Relaxed structures from a DFT study of a free-standing (-111) film of 3 cation layers cut from monoclinic (P21/c) HfO2; in-plane lattice relaxed, with areas as cut, bare

They can include metastable forms, forms that only their symmetry keeps from distorting, and reference structures, such as a clean host or a free molecule. Many lattices were held, and may come from another functional. Learned potentials proposed many of the starting structures, and made any amorphous part.

A film (12 Hf and 24 O atoms), relaxed in r2SCAN+rVV10 with the lattice free:
36
Lattice="6.5442 0.0191 0 3.1683 6.4775 0 0 0 22.9" pbc="T T F"
O 8.277 4.333 7.017
O 5.405 3.474 7.442
O 0.291 0.13 7.557
O 3.292 2.287 7.894
Hf 3.475 4.397 7.914
Hf 5.253 1.537 8.183
O 7.1 6.427 8.241
Hf 2.03 0.813 8.485
Hf 6.973 4.384 8.485
O 7.142 2.267 8.978
O 5.031 5.315 9.208
O 2.324 4.44 9.542
O 4.983 1.838 10.166
O 2.286 1.112 10.541
O 6.713 4.147 10.8
Hf 6.899 2.018 11.083
O 3.311 6.447 11.192
Hf 5.232 5.534 11.344
Hf 8.598 4.917 11.556
O 3.974 3.985 11.708
Hf 3.761 1.956 11.817
O 7.116 6.305 12.1
O 1.831 2.843 12.359
O 5.678 2.136 12.734
O 4.961 5.993 13.358
O 8.798 5.137 13.692
O 3.519 1.708 13.922
Hf 2.087 3.143 14.415
Hf 6.856 6.068 14.415
Hf 5.408 2.438 14.717
O 6.728 4.025 14.659
O 0.825 1.669 15.006
Hf 3.81 6.036 14.986
O 3.826 3.825 15.343
O 5.256 0.501 15.458
O 5.552 6.119 15.883
